Relaxed structures: R-3m KNdS2(10-14) on Pm-3m BaSnO3(110)

2 cells of KNdS2(10-14) on 3 of BaSnO3(110), with [1-210] along [001]; the film is strained by +0.1% and −1.2% in the plane and +0.5% along its normal. The learned potential PET-MAD placed the film on the substrate, for up to three pairs of terminations. DFT then relaxed up to 6 Å on each side of the interface, with the rest of the substrate held and the rest of the film rigid, and the same atoms of each slab alone.

The interface (21 Ba, 12 K, 12 Nd, 63 O, 24 S and 21 Sn atoms), relaxed in r2SCAN+rVV10:
153
Lattice="4.1233 0 0 0 17.4936 0 0 0 51.2" pbc="T T F"
O 2.063 4.47 6.715
O 2.063 10.302 6.715
O 2.063 16.133 6.715
Ba 0.001 5.684 7.723
Ba 0.001 11.515 7.723
Ba 0.001 17.346 7.723
O 0.001 2.621 7.867
O 0.001 8.452 7.867
O 0.001 14.284 7.867
Sn 2.063 2.974 7.964
Sn 2.063 8.805 7.964
Sn 2.063 14.636 7.964
O 2.062 1.304 9.162
O 2.062 7.136 9.162
O 2.062 12.967 9.162
O 2.058 4.23 9.535
O 2.058 10.061 9.535
O 2.058 15.892 9.535
O 4.123 0.017 10.794
Ba 4.121 2.889 10.845
Sn 2.061 5.826 10.798
O 4.123 5.848 10.794
Ba 4.121 8.72 10.845
Sn 2.061 11.657 10.798
O 4.123 11.679 10.794
Ba 4.121 14.551 10.845
Sn 2.061 17.488 10.798
O 2.062 1.458 12.267
O 2.062 4.373 12.267
O 2.062 7.289 12.267
O 2.062 10.205 12.267
O 2.062 13.12 12.267
O 2.062 16.036 12.267
Ba 0 0 13.725
O 0 2.916 13.725
Sn 2.062 2.916 13.725
Ba 0 5.831 13.725
O 0 8.747 13.725
Sn 2.062 8.747 13.725
Ba 0 11.662 13.725
O 0 14.578 13.725
Sn 2.062 14.578 13.725
O 2.062 1.458 15.182
O 2.062 4.373 15.182
O 2.062 7.289 15.182
O 2.062 10.205 15.182
O 2.062 13.12 15.182
O 2.062 16.036 15.182
O 0 0 16.64
Sn 2.062 0 16.64
Ba 0 2.916 16.64
O 0 5.831 16.64
Sn 2.062 5.831 16.64
Ba 0 8.747 16.64
O 0 11.662 16.64
Sn 2.062 11.662 16.64
Ba 0 14.578 16.64
O 2.062 1.458 18.098
O 2.062 4.373 18.098
O 2.062 7.289 18.098
O 2.062 10.205 18.098
O 2.062 13.12 18.098
O 2.062 16.036 18.098
Ba 0 0 19.556
O 0 2.916 19.556
Sn 2.062 2.916 19.556
Ba 0 5.831 19.556
O 0 8.747 19.556
Sn 2.062 8.747 19.556
Ba 0 11.662 19.556
O 0 14.578 19.556
Sn 2.062 14.578 19.556
O 2.062 1.458 21.014
O 2.062 4.373 21.014
O 2.062 7.289 21.014
O 2.062 10.205 21.014
O 2.062 13.12 21.014
O 2.062 16.036 21.014
Ba 0 8.751 22.435
O 0 11.699 22.415
Ba 0 14.552 22.388
O 0 0.038 22.471
Sn 2.062 0.017 22.514
Ba 0 2.892 22.465
O 0 5.824 22.473
Sn 2.062 5.83 22.474
Sn 2.062 11.632 22.469
O 2.062 10.061 23.724
O 2.062 4.246 23.79
O 2.062 15.977 23.832
O 2.062 7.13 24.099
O 2.062 12.896 24.082
O 2.062 1.298 24.215
O 0 8.618 25.186
O 0 14.387 25.203
Sn 2.062 14.525 25.192
Sn 2.062 8.812 25.294
Sn 2.062 3.011 25.371
O 0 2.679 25.468
Ba 0 5.824 25.452
Ba 0 11.547 25.699
Ba 0 17.236 25.749
O 2.062 4.537 26.639
O 2.062 10.282 26.564
O 2.062 15.687 26.74
S 0 7.306 28.307
Nd 2.062 5.422 28.862
S 0 12.722 28.907
Nd 2.062 14.805 28.941
K 2.062 9.914 29.024
S 0 16.695 29.016
K 2.062 1.381 29.26
S 0 3.561 29.255
S 2.062 5.706 31.753
S 2.062 14.457 31.819
K 0 8.072 31.943
Nd 0.001 12.534 31.913
Nd 0 3.764 32.038
S 2.062 10.544 32.136
K 0 16.866 32.108
S 2.062 1.796 32.255
S 0.002 3.801 34.849
S 0.002 12.548 34.849
Nd 2.062 1.771 35.029
K 2.062 6.143 35.028
Nd 2.062 10.518 35.029
K 2.062 14.89 35.028
S 4.121 8.484 35.21
S 4.121 17.231 35.21
S 2.064 1.807 37.88
S 2.064 10.554 37.88
K 0 4.149 38.059
Nd 0 8.524 38.059
K 0 12.896 38.059
Nd 0 17.27 38.059
S 2.059 6.49 38.241
S 2.059 15.236 38.241
S 0 8.437 40.982
S 0 17.184 40.982
K 2.062 2.058 41.141
K 2.062 10.804 41.141
Nd 2.061 6.459 41.161
Nd 2.061 15.206 41.161
S 4.12 4.436 41.269
S 4.12 13.182 41.269
S 2.065 6.299 44.042
S 2.065 15.046 44.042
Nd 4.122 4.267 44.083
Nd 4.122 13.014 44.083
K 0.004 0.004 44.271
S 2.062 2.406 44.334
K 0.004 8.751 44.271
S 2.062 11.153 44.334

The strained slab of R-3m KNdS2(10-14) alone (12 K, 12 Nd and 24 S atoms), relaxed in r2SCAN+rVV10:
48
Lattice="4.1233 0 0 0 17.4936 0 0 0 28.8" pbc="T T F"
K 2.063 1.313 6.701
S 0 7.604 6.695
K 2.062 10.06 6.699
S 0 16.351 6.695
S 0 3.781 6.993
Nd 2.062 5.776 7.019
S 0 12.527 6.992
Nd 2.062 14.523 7.019
S 2.062 5.611 9.749
S 2.062 14.358 9.749
Nd 0 3.618 9.836
Nd 0 12.364 9.836
K 0 8.04 9.856
K 0 16.787 9.855
S 2.062 1.681 10.016
S 2.062 10.428 10.016
S 0.001 3.648 12.703
S 0.001 12.394 12.703
Nd 2.061 1.617 12.882
K 2.061 5.989 12.882
Nd 2.061 10.364 12.882
K 2.061 14.736 12.882
S 4.12 8.33 13.064
S 4.12 17.077 13.064
S 2.063 1.653 15.733
S 2.063 10.4 15.733
K 4.122 3.995 15.913
Nd 4.122 8.37 15.913
K 4.122 12.742 15.913
Nd 4.122 17.116 15.913
S 2.058 6.336 16.095
S 2.058 15.083 16.095
S 4.122 8.283 18.836
S 4.122 17.03 18.836
K 2.061 1.904 18.995
Nd 2.06 6.305 19.015
K 2.061 10.65 18.995
Nd 2.06 15.052 19.015
S 4.119 4.282 19.123
S 4.119 13.028 19.123
Nd 4.121 4.113 21.936
S 2.064 6.145 21.896
Nd 4.121 12.86 21.936
S 2.064 14.892 21.896
K 0.003 8.597 22.125
K 0.003 17.343 22.125
S 2.061 2.252 22.188
S 2.061 10.999 22.188
